Relaxed structures from a DFT study of an O vacancy near the interface of amorphous HfO2 on amorphous InGaZn4O7

They can include metastable forms and reference structures, such as a clean host or a free molecule. Learned potentials proposed many of the starting structures, and made any amorphous part.

A reaction's end (Ga11H2Hf40In11O156Zn44, charge +2), relaxed in r2SCAN:
264
Lattice="11 0 0 0 11 0 0 0 26.5684" pbc="T T T"
O 4.713 8.551 0.102
Zn 9.923 0.673 0.171
O 9.604 9.683 0.169
H 8.655 9.521 0.422
O 0.062 7.184 0.518
O 3.096 6.441 0.582
In 1.39 2.523 0.837
Zn 7.46 7.096 1.022
O 7.06 9.148 0.967
O 2.185 9.88 1.014
O 6.266 5.57 1.201
Zn 5.487 2.084 1.394
Zn 3.155 8.308 1.433
O 1.426 4.502 1.464
O 5.324 0.155 1.568
O 10.556 1.844 1.734
In 7.524 0.023 2.019
Zn 4.407 5.661 1.981
Zn 3.365 0.028 2.088
Zn 10.236 7.79 2.202
O 7.396 2.108 2.441
O 4.927 3.651 2.378
O 2.465 1.76 2.47
Zn 5.832 8.748 2.503
Zn 6.861 4.286 2.608
O 8.918 4.388 2.552
Ga 9.178 2.614 2.721
O 8.401 7.357 2.736
H 9.218 10.957 2.67
O 4.373 7.638 2.823
Zn 1.362 5.15 3.251
Zn 0.805 1.803 3.637
O 0.035 6.464 3.644
O 3.29 5.433 3.692
O 6.824 9.883 3.742
In 3.53 3.199 3.795
O 10.281 9.058 3.857
O 3.792 10.55 3.937
In 8.923 5.765 4.121
Zn 5.523 0.14 4.447
O 9.878 1.962 4.377
O 1.542 3.48 4.428
Zn 9.943 10.94 4.373
O 6.977 4.861 4.526
Ga 3.625 7.059 4.534
O 2.167 8.3 4.483
Zn 8.243 8.742 4.478
Ga 0.395 7.883 4.78
O 4.928 2.069 4.935
O 1.109 0.267 5.027
Ga 2.575 10.013 5.135
Zn 6.304 3.342 5.42
O 8.192 7.197 5.65
O 4.981 7.365 5.716
O 9.942 4.961 5.846
Zn 0.93 4.66 5.945
O 8.837 10.426 5.942
Zn 9.481 3.06 6.046
Zn 6.454 6.115 6.069
O 2.217 6.043 6.362
O 5.895 10.868 6.408
Ga 1.065 1.312 6.583
O 0.028 7.938 6.565
Zn 4.581 1.375 6.731
O 7.687 2.408 6.651
Zn 5.277 8.979 6.736
Ga 7.623 0.494 6.846
O 5.284 4.473 6.827
O 3.209 9.483 6.819
O 0.336 2.951 6.92
Zn 10.099 9.59 7.244
O 2.761 1.122 7.306
In 9.41 6.558 7.307
Zn 3.644 5.275 7.436
Zn 1.914 7.604 7.589
O 0.056 0.249 7.704
O 7.567 5.516 7.923
O 6.312 8.336 8.305
In 6.532 3.65 8.378
Ga 2.635 10.45 8.408
O 5.171 2.027 8.473
O 7.706 0.265 8.664
Zn 0.599 3.864 8.7
O 10.633 5.55 8.72
O 9.34 8.407 8.669
O 3.488 6.875 8.836
O 2.561 4.128 8.869
O 1.482 9.049 8.859
Zn 3.269 2.351 9.198
Ga 0.24 0.908 9.425
Zn 4.608 8.348 9.414
Zn 5.773 0.52 9.5
O 4.206 10.255 9.507
In 6.715 6.445 9.576
In 7.668 9.342 9.749
O 2.051 0.767 9.777
O 10.714 2.577 9.866
O 5.335 4.872 9.985
In 10.867 8.898 10.199
Zn 8.294 1.363 10.368
O 7.374 3.115 10.358
In 3.285 5.475 10.41
O 10.107 10.855 10.364
Ga 10.27 5.879 10.465
O 6.06 7.995 10.817
O 8.412 6.098 10.86
O 6.914 0.007 11.026
O 4.036 2.125 11.035
O 0.513 7.115 11.042
Zn 5.586 3.339 11.319
In 3.402 0.018 11.459
O 8.905 8.851 11.454
Zn 8.41 4.247 11.624
O 10.427 4.546 11.749
Zn 10.824 2.623 11.828
O 1.673 9.846 11.901
Zn 2.084 7.982 12.04
O 2.288 4.599 12.078
O 3.726 6.895 12.057
O 9.112 1.612 12.247
Zn 9.382 10.614 12.193
Zn 2.776 2.68 12.466
Zn 8.268 7.367 12.511
Ga 5.178 7.974 12.512
O 4.741 9.762 12.523
Zn 6.403 10.788 12.886
Zn 0.611 5.522 13.03
O 5.182 4.032 13.103
O 1.03 1.832 13.152
O 3.78 0.984 13.446
O 6.503 7.043 13.433
Zn 3.565 5.208 13.506
Zn 1.077 10.841 13.536
O 8.212 4.129 13.568
O 6.59 1.617 13.733
O 1.409 7.256 13.7
Ga 8.31 2.291 13.811
O 9.563 6.705 13.831
O 10.239 10.034 13.824
Zn 6.49 5.069 14.044
Zn 10.74 8.179 14.253
O 7.188 9.623 14.258
O 3.042 3.263 14.442
Hf 4.892 2.27 14.65
Zn 4.095 10.366 14.614
O 0.045 4.38 14.664
O 4.509 8.387 14.746
O 2.121 10.014 15
O 9.345 1.537 15.126
Hf 1.212 2.823 15.077
Hf 9.341 5.326 15.319
O 3.196 5.932 15.294
Hf 2.569 7.86 15.346
Hf 8.771 10.382 15.331
Hf 6.523 7.896 15.5
O 7.338 5.961 15.623
O 5.316 3.882 15.904
O 4.833 0.77 16.041
O 0.648 7.958 16.083
O 8.493 8.4 16.081
O 8.323 3.813 16.233
O 0.876 1.309 16.277
O 7.603 0.489 16.561
O 10.3 10.068 16.571
O 2.038 3.539 16.849
Hf 3.608 4.808 16.932
O 5.369 6.553 16.974
O 5.902 9.103 17.032
Hf 1.337 10.388 16.982
O 9.87 6.069 17.127
Hf 8.871 2.085 17.168
O 2.888 8.787 17.196
Hf 6.728 4.723 17.361
Hf 10.11 8.09 17.374
Hf 5.905 0.069 17.676
O 10.371 3.53 18.042
Hf 4.476 7.933 18.186
O 10.196 1.042 18.348
O 7.351 2.83 18.281
O 3.056 6.197 18.286
O 2.109 0.58 18.388
Hf 1.061 2.285 18.371
O 4.987 4.243 18.407
O 0.351 9.387 18.624
O 7.774 5.833 18.772
O 8.808 8.653 18.888
O 7.533 0.201 19.029
O 4.706 9.883 18.987
O 5.192 1.467 19.209
Hf 9.681 5.1 19.157
O 2.365 3.714 19.334
O 0.438 6.83 19.374
Hf 9.439 10.588 19.546
O 5.724 7.419 19.773
Hf 4.285 3.215 19.997
Hf 1.977 5.625 20.027
Hf 7.271 1.946 20.247
Hf 7.749 7.618 20.217
O 8.705 3.625 20.343
Hf 1.204 8.727 20.312
O 0.664 2.022 20.468
O 2.925 7.564 20.501
Hf 4.427 10.93 20.617
O 0.002 4.638 20.737
O 9.028 1.076 20.857
O 9.139 6.428 20.922
O 2.5 10.197 21.046
O 0.023 10.353 21.017
O 5.991 3.375 21.067
O 3.459 1.672 21.173
O 3.709 4.989 21.167
O 8.494 9.507 21.287
O 6.232 0.501 21.436
Hf 10.05 2.707 21.515
Hf 4.806 7.355 21.613
Hf 1.677 0.896 21.809
O 4.85 9.395 21.933
O 0.29 8.061 22.05
O 6.846 7.982 22.104
O 1.512 5.854 22.289
Hf 10.347 5.799 22.407
O 5.959 5.87 22.503
O 7.971 2.512 22.673
Hf 9.984 9.915 22.744
Hf 6.749 10.013 22.678
O 10.91 1.123 22.937
Hf 6.649 4.056 22.898
O 1.967 3.051 22.971
Hf 3.08 4.643 23.086
O 10.448 3.85 23.199
O 3.68 7.105 23.287
O 8.46 5.461 23.409
Hf 1.632 7.558 23.531
O 4.753 3.483 23.577
O 8.424 10.868 23.602
O 9.048 8.236 23.665
O 2.403 0.613 23.835
Hf 7.267 7.064 23.979
O 5.882 0.575 24.235
O 0.34 9.402 24.368
Hf 0.632 2.389 24.468
O 0.11 6.584 24.459
O 6.317 8.919 24.496
Hf 7.763 1.532 24.597
Hf 4.085 1.844 24.733
O 2.536 5.647 24.824
O 7.343 3.594 24.929
Zn 9.272 4.143 24.891
O 5.781 6.094 25.091
O 2.543 8.449 25.099
O 9.612 1.98 25.218
Hf 4.101 7.101 25.453
Hf 9.997 8.062 25.483
O 2.447 2.763 25.571
Hf 2.052 10.368 25.568
O 0.1 4.049 25.742
O 8.333 7.034 25.841
O 3.921 0.104 25.864
O 0.774 0.877 26.047
Hf 5.802 10.201 26.072
O 5.157 2.685 26.185
Zn 6.068 4.43 26.179
O 7.481 0.516 26.399
Hf 1.196 5.632 26.415

A reaction's end (Ga11H2Hf40In11O156Zn44, charge +2), relaxed in r2SCAN under constraints:
264
Lattice="11 0 0 0 11 0 0 0 26.5684" pbc="T T T"
O 4.464 8.602 0.123
H 9.8 10.248 0.248
O 10.947 7.212 0.524
O 2.997 6.432 0.636
In 1.643 2.623 0.732
O 6.861 9.065 1.001
H 9.656 10.072 0.997
Zn 7.369 7.134 1.08
Zn 0.459 0.019 1.244
O 6.258 5.544 1.28
Zn 5.112 2.013 1.414
O 1.312 4.526 1.414
O 5.232 0.122 1.517
Zn 2.964 8.29 1.458
O 1.908 9.876 1.514
In 7.434 10.936 1.778
O 10.943 1.694 2.049
Zn 4.469 5.841 1.996
Zn 10.225 7.617 2.229
Zn 3.373 10.964 2.204
O 2.748 1.874 2.384
O 5.213 3.511 2.53
Zn 6.993 4.264 2.631
Zn 5.714 8.838 2.627
O 7.773 1.702 2.657
O 8.993 4.212 2.679
O 8.427 7.288 2.775
Ga 9.402 2.455 2.876
O 4.276 7.705 2.874
Zn 1.455 5.156 3.191
O 3.393 5.43 3.642
Zn 1.073 1.844 3.702
O 0.12 6.497 3.666
O 6.962 9.94 3.673
O 10.293 9.196 3.807
In 3.72 3.282 3.889
O 3.975 10.576 4.023
In 8.985 5.727 4.176
O 1.702 3.531 4.447
Zn 5.733 0.237 4.457
O 2.205 8.362 4.53
Zn 8.291 8.779 4.516
O 10.07 1.907 4.572
O 7.054 4.874 4.572
Ga 3.596 7.021 4.648
Ga 0.417 7.992 4.74
Zn 10.193 10.958 4.707
O 5.053 2.083 5.023
O 1.288 0.301 5.073
Ga 2.736 10.022 5.193
Zn 6.446 3.345 5.484
O 8.271 7.216 5.66
O 5.065 7.394 5.691
Zn 1.043 4.733 5.939
O 10.049 4.983 5.876
O 8.902 10.361 6.038
Zn 6.513 6.134 6.093
Zn 9.604 3.082 6.158
O 2.401 6.121 6.256
O 6.011 10.864 6.419
O 0.095 7.965 6.536
Ga 1.181 1.383 6.624
O 7.803 2.415 6.715
Zn 4.693 1.346 6.785
O 5.338 4.49 6.845
Zn 5.376 8.983 6.75
Ga 7.724 0.496 6.91
O 0.506 3.043 6.945
O 3.31 9.468 6.881
O 2.859 1.118 7.34
In 9.465 6.605 7.331
Zn 10.248 9.597 7.367
Zn 3.724 5.321 7.496
Zn 2.007 7.692 7.552
O 0.035 0.386 7.672
O 7.613 5.548 7.934
O 6.366 8.352 8.336
In 6.571 3.685 8.42
Ga 2.692 10.482 8.448
O 5.233 2.042 8.515
O 7.744 0.283 8.721
Zn 0.667 3.91 8.748
O 10.687 5.58 8.717
O 9.41 8.414 8.716
O 3.492 6.931 8.843
O 1.419 9.158 8.772
O 2.63 4.178 8.875
Zn 3.324 2.39 9.218
Ga 0.256 0.956 9.429
Zn 4.659 8.374 9.453
Zn 5.8 0.548 9.584
In 6.756 6.479 9.598
O 4.229 10.276 9.555
O 2.07 0.811 9.785
In 7.724 9.361 9.783
O 10.738 2.626 9.868
O 5.359 4.915 9.995
In 10.94 8.96 10.287
Zn 8.306 1.393 10.399
O 7.385 3.148 10.385
In 3.307 5.524 10.447
O 10.132 10.903 10.375
Ga 10.308 5.923 10.459
O 6.089 8.024 10.847
O 8.454 6.136 10.855
O 4.06 2.152 11.049
O 0.586 7.131 11.003
O 6.95 0.015 11.074
Zn 5.595 3.378 11.354
In 3.392 0.046 11.492
O 8.962 8.879 11.475
Zn 8.439 4.288 11.627
O 10.444 4.578 11.736
Zn 10.812 2.65 11.837
O 1.648 9.84 11.862
O 2.294 4.624 12.083
O 3.747 6.925 12.059
Zn 2.112 7.988 12.063
Zn 9.378 10.656 12.22
O 9.104 1.641 12.263
Zn 2.751 2.694 12.455
Zn 8.294 7.4 12.519
O 4.747 9.796 12.527
Ga 5.183 8.005 12.561
Zn 6.399 10.816 12.929
O 1.011 1.827 13.128
O 5.159 4.059 13.132
Zn 0.587 5.527 13.057
O 6.542 7.06 13.415
O 3.731 0.988 13.451
Zn 1.06 10.849 13.536
O 8.194 4.139 13.55
Zn 3.518 5.177 13.588
O 6.547 1.651 13.741
O 1.4 7.248 13.685
Ga 8.275 2.303 13.83
O 9.569 6.692 13.827
O 10.239 10.028 13.831
Zn 6.485 5.107 14.002
Zn 10.729 8.171 14.292
O 7.208 9.619 14.258
O 2.995 3.261 14.411
O 10.993 4.358 14.649
Zn 4.078 10.358 14.613
Hf 4.841 2.296 14.673
O 4.516 8.353 14.683
O 2.102 9.991 14.969
O 9.304 1.52 15.127
Hf 1.175 2.817 15.077
Hf 9.295 5.31 15.314
Hf 2.561 7.84 15.329
O 3.139 5.907 15.37
Hf 8.786 10.356 15.363
Hf 6.549 7.897 15.49
O 7.29 5.944 15.611
O 4.801 0.755 16.015
O 5.194 3.861 15.968
O 0.65 7.868 16.079
O 8.502 8.365 16.088
O 0.819 1.287 16.236
O 8.248 3.787 16.196
O 7.598 0.448 16.584
O 10.328 9.999 16.566
O 1.976 3.541 16.837
O 5.327 6.538 16.972
O 5.908 9.105 16.996
Hf 1.348 10.38 16.973
Hf 3.513 4.843 17.082
O 9.812 6.03 17.112
O 2.908 8.794 17.135
Hf 8.824 2.087 17.169
Hf 6.652 4.696 17.351
Hf 10.155 8.032 17.422
Hf 5.869 0.085 17.666
O 10.291 3.503 18.028
Hf 4.487 7.953 18.137
O 2.116 0.632 18.307
O 10.135 0.988 18.322
O 7.282 2.811 18.265
Hf 0.994 2.271 18.363
O 3.029 6.286 18.433
O 4.927 4.257 18.469
O 0.429 9.329 18.591
O 7.696 5.831 18.727
O 8.811 8.631 18.911
O 4.699 9.889 18.933
O 7.438 0.198 19.058
Hf 9.604 5.105 19.138
O 5.12 1.485 19.202
O 2.289 3.758 19.299
O 0.288 6.762 19.283
Hf 9.325 10.598 19.565
O 5.609 7.406 19.8
Hf 4.182 3.208 20.045
Hf 1.825 5.6 20.133
Hf 7.661 7.623 20.217
Hf 7.191 1.963 20.267
O 8.651 3.602 20.328
O 0.58 1.95 20.427
Hf 1.058 8.731 20.37
Hf 4.344 10.945 20.554
O 10.92 4.648 20.736
O 2.403 10.231 20.746
O 8.946 1.092 20.859
O 8.953 6.347 20.919
O 2.661 7.504 20.856
O 10.859 10.293 21.014
O 5.911 3.399 21.068
O 3.339 1.652 21.15
O 3.567 4.919 21.268
O 8.358 9.489 21.295
O 6.14 0.52 21.446
Hf 10.009 2.713 21.5
Hf 4.699 7.304 21.649
Hf 1.552 0.779 21.793
O 4.777 9.384 21.823
O 0.009 7.841 21.976
O 6.736 7.91 22.114
O 1.402 5.763 22.352
Hf 10.196 5.852 22.429
Hf 6.667 9.975 22.606
O 7.859 2.504 22.684
O 5.769 5.84 22.658
O 1.627 2.987 22.778
Hf 9.954 9.851 22.842
Hf 6.504 3.993 22.942
O 10.8 1.064 22.966
O 1.258 9.638 23.142
O 10.286 3.875 23.192
Hf 2.835 4.426 23.152
Hf 1.661 7.6 23.346
O 3.69 7.436 23.41
O 4.593 3.365 23.527
O 8.293 5.434 23.477
O 8.949 8.129 23.629
O 8.309 10.818 23.565
O 2.442 0.78 23.734
Hf 7.091 7.03 24.021
O 5.727 0.604 24.269
O 0.044 6.639 24.423
Hf 0.419 2.462 24.456
O 6.177 8.913 24.475
Hf 7.769 1.468 24.605
Hf 4.038 1.758 24.729
O 2.498 5.675 24.78
Zn 9.086 4.13 24.891
O 7.109 3.507 24.968
Hf 1.769 10.355 25.04
O 10.588 9.752 25.052
O 9.516 2.104 25.182
O 5.627 6.123 25.233
O 2.32 2.969 25.309
O 2.102 8.339 25.262
Hf 9.887 7.921 25.423
Hf 3.943 7.144 25.464
O 10.978 4.169 25.71
O 3.657 10.979 25.804
O 8.168 7.052 25.882
Hf 5.598 10.168 26.003
O 0.893 0.93 26.102
Zn 5.901 4.414 26.231
O 7.305 0.398 26.306
O 4.807 2.768 26.297
Hf 1.121 5.697 26.332

A reaction's end (Ga11H2Hf40In11O156Zn44, charge +2), relaxed in r2SCAN:
264
Lattice="11 0 0 0 11 0 0 0 26.5684" pbc="T T T"
O 4.47 8.613 0.123
O 10.938 6.973 0.48
O 3.02 6.416 0.595
In 1.438 2.668 0.822
O 6.897 9.026 0.962
Zn 7.413 7.153 1.109
Zn 0.086 10.942 1.092
O 1.845 10.011 1.153
O 6.224 5.594 1.301
Zn 5.866 1.86 1.429
Zn 2.864 8.381 1.352
O 5.219 -0.001 1.545
O 1.081 4.631 1.497
H 9.725 10.108 1.497
In 7.934 10.671 1.704
Zn 10.133 5.915 1.883
Zn 4.471 6.046 1.949
Zn 3.309 0.111 2.003
O 10.877 1.732 2.062
O 7.779 1.625 2.373
O 2.636 1.928 2.395
Zn 5.543 9.148 2.466
O 5.434 3.308 2.602
O 9.027 4.306 2.638
O 8.694 7.082 2.602
Zn 6.951 4.454 2.703
Ga 9.319 2.491 2.806
O 4.195 7.851 2.822
Zn 1.619 5.145 3.248
H 9.822 8.796 3.196
O 3.525 5.446 3.609
O 6.99 9.999 3.648
Zn 1.024 1.889 3.7
In 3.77 3.212 3.742
O 0.145 6.317 3.765
O 3.85 10.676 3.936
O 10.188 9.169 4.024
In 8.899 5.879 4.321
Zn 5.66 0.268 4.363
O 9.909 1.983 4.546
O 1.776 3.523 4.483
O 2.137 8.387 4.489
O 7.042 4.922 4.638
Ga 3.603 7.101 4.572
Ga 0.4 7.854 4.732
Zn 10.107 0.064 4.819
O 5.021 2.079 5.044
Zn 7.95 9.017 4.98
O 1.169 0.334 5.068
Ga 2.66 10.067 5.13
Zn 6.347 3.389 5.5
O 5.025 7.459 5.671
O 8.139 7.312 5.765
Zn 0.967 4.771 5.889
O 9.942 5.047 5.959
O 8.841 10.424 6.136
Zn 9.512 3.137 6.17
O 2.341 6.152 6.224
Zn 6.412 6.168 6.196
O 5.975 10.857 6.367
O 0.033 7.953 6.524
Ga 1.141 1.445 6.616
Zn 4.638 1.325 6.776
O 7.722 2.467 6.754
Zn 5.266 9.02 6.797
O 3.228 9.523 6.84
O 0.43 3.094 6.909
O 5.288 4.541 6.876
Ga 7.624 0.565 6.974
O 2.801 1.154 7.346
In 9.402 6.654 7.422
Zn 10.319 9.604 7.441
Zn 3.626 5.323 7.474
Zn 1.944 7.7 7.54
O 10.975 0.449 7.649
O 7.555 5.579 7.988
In 6.511 3.701 8.448
O 6.3 8.376 8.352
Ga 2.617 10.509 8.44
O 5.182 2.046 8.497
Zn 0.61 3.945 8.725
O 9.371 8.448 8.746
O 1.299 9.204 8.711
O 7.651 0.316 8.767
O 10.669 5.632 8.756
O 3.418 6.961 8.838
O 2.577 4.191 8.873
Zn 3.271 2.401 9.217
Ga 0.186 0.991 9.418
Zn 4.604 8.383 9.483
O 4.135 10.276 9.568
Zn 5.685 0.595 9.664
In 6.708 6.492 9.663
O 1.997 0.825 9.789
O 10.652 2.663 9.82
In 7.674 9.389 9.809
O 5.302 4.928 10.024
Zn 8.227 1.396 10.445
O 7.334 3.166 10.411
In 3.247 5.557 10.448
In 10.932 8.998 10.355
O 10.071 10.927 10.364
Ga 10.284 5.957 10.501
O 8.425 6.156 10.891
O 6.032 8.049 10.873
O 4.06 2.108 11.024
O 0.563 7.156 11.047
O 6.864 0.023 11.103
Zn 5.548 3.387 11.376
In 3.299 0.016 11.527
O 8.927 8.908 11.497
Zn 8.411 4.297 11.644
O 10.415 4.587 11.741
Zn 10.766 2.66 11.784
O 1.561 9.819 11.885
O 2.284 4.612 12.076
O 3.706 6.925 12.079
Zn 2.066 7.988 12.175
Zn 9.401 10.673 12.248
O 9.069 1.637 12.286
Zn 2.74 2.687 12.41
Zn 8.298 7.43 12.563
Ga 5.149 7.98 12.611
O 4.685 9.773 12.579
O 1.009 1.843 12.982
Zn 6.36 10.802 12.957
Zn 0.575 5.459 13.087
O 5.135 4.035 13.166
O 6.546 7.038 13.412
O 3.698 0.975 13.452
O 8.18 4.125 13.565
Zn 3.481 5.139 13.616
Zn 1.03 10.904 13.707
O 6.536 1.636 13.786
O 1.394 7.134 13.765
Ga 8.266 2.295 13.871
O 9.556 6.688 13.872
O 10.212 9.995 13.861
Zn 6.48 5.1 13.977
Zn 10.752 8.146 14.321
O 7.17 9.596 14.269
O 2.953 3.237 14.398
O 10.944 4.288 14.64
Zn 4.07 10.293 14.599
Hf 4.804 2.252 14.684
O 4.527 8.225 14.696
O 2.18 9.747 14.866
Hf 1.147 2.718 15.006
O 9.322 1.532 15.17
Hf 9.287 5.276 15.33
O 3.115 5.778 15.442
Hf 2.585 7.731 15.402
Hf 8.746 10.336 15.365
Hf 6.519 7.849 15.521
O 0.99 0.884 15.633
O 7.274 5.901 15.606
O 4.768 0.694 16.014
O 5.121 3.784 16.033
O 0.655 7.948 16.144
O 8.473 8.351 16.106
O 8.22 3.768 16.229
O 7.545 0.469 16.544
O 10.26 10.003 16.606
O 1.871 3.317 16.826
Hf 1.319 10.279 16.864
O 5.39 6.565 17.004
O 5.883 9.103 17.006
Hf 3.415 4.652 17.12
O 9.823 6.026 17.12
Hf 8.762 2.067 17.209
O 2.909 8.764 17.177
Hf 6.622 4.712 17.366
Hf 10.105 8.035 17.443
Hf 5.854 0.066 17.663
O 1.972 0.663 18.121
O 10.283 3.5 18.053
Hf 4.489 7.928 18.175
O 10.17 1.019 18.299
O 7.267 2.847 18.319
O 3.014 6.228 18.356
Hf 0.936 2.279 18.523
O 4.914 4.26 18.496
O 0.343 9.382 18.634
O 7.703 5.818 18.749
O 8.775 8.65 18.919
O 7.503 0.245 19.014
O 4.705 9.88 18.964
O 5.118 1.469 19.214
O 2.339 3.77 19.241
Hf 9.596 5.089 19.164
O 0.326 6.808 19.308
Hf 9.383 10.589 19.574
O 5.648 7.406 19.82
Hf 4.22 3.193 20.065
Hf 1.869 5.643 20.086
Hf 7.229 1.961 20.289
Hf 7.688 7.63 20.252
O 8.672 3.612 20.374
Hf 1.085 8.748 20.354
O 0.638 1.947 20.526
Hf 4.383 10.945 20.586
O 10.967 4.642 20.728
O 2.755 7.534 20.715
O 8.994 1.099 20.848
O 2.428 10.252 20.757
O 9.018 6.37 20.916
O 5.93 3.384 21.101
O 10.898 10.304 21.065
O 3.366 1.646 21.209
O 3.615 4.939 21.209
O 8.396 9.492 21.316
O 6.196 0.509 21.451
Hf 10.022 2.711 21.564
Hf 4.73 7.325 21.655
O 4.822 9.398 21.846
Hf 1.599 0.742 21.91
O 0.063 7.901 22.011
O 6.772 7.902 22.142
O 1.473 5.84 22.303
Hf 10.269 5.859 22.419
Hf 6.705 9.975 22.642
O 7.9 2.503 22.699
O 5.736 5.837 22.683
O 1.711 3.052 22.863
Hf 10 9.84 22.899
O 10.81 1.098 22.978
Hf 6.548 4.006 22.968
Hf 2.94 4.484 23.086
O 10.345 3.91 23.204
O 1.331 9.709 23.228
O 8.301 5.427 23.431
O 3.702 7.537 23.404
Hf 1.677 7.655 23.393
O 4.635 3.378 23.604
O 8.344 10.812 23.604
O 9 8.114 23.673
O 2.33 0.895 23.916
Hf 7.141 7.023 24.054
O 5.754 0.607 24.306
O 0.093 6.608 24.413
Hf 0.522 2.416 24.494
O 6.202 8.895 24.503
Hf 7.791 1.468 24.64
O 2.601 5.689 24.703
Hf 4.061 1.832 24.886
Zn 9.136 4.104 24.852
O 7.165 3.528 24.981
O 10.624 9.712 25.118
O 9.556 2.104 25.152
Hf 1.787 10.362 25.229
O 5.665 6.103 25.255
O 2.082 8.287 25.328
Hf 4.008 7.168 25.436
O 2.392 3.012 25.534
Hf 9.938 7.885 25.49
O 0.024 4.11 25.735
O 3.702 10.994 25.828
O 8.21 6.993 25.891
Hf 5.642 10.194 26.034
O 0.814 0.97 26.131
Hf 1.217 5.648 26.228
Zn 5.925 4.393 26.269
O 7.321 0.431 26.372
O 5.032 2.645 26.419
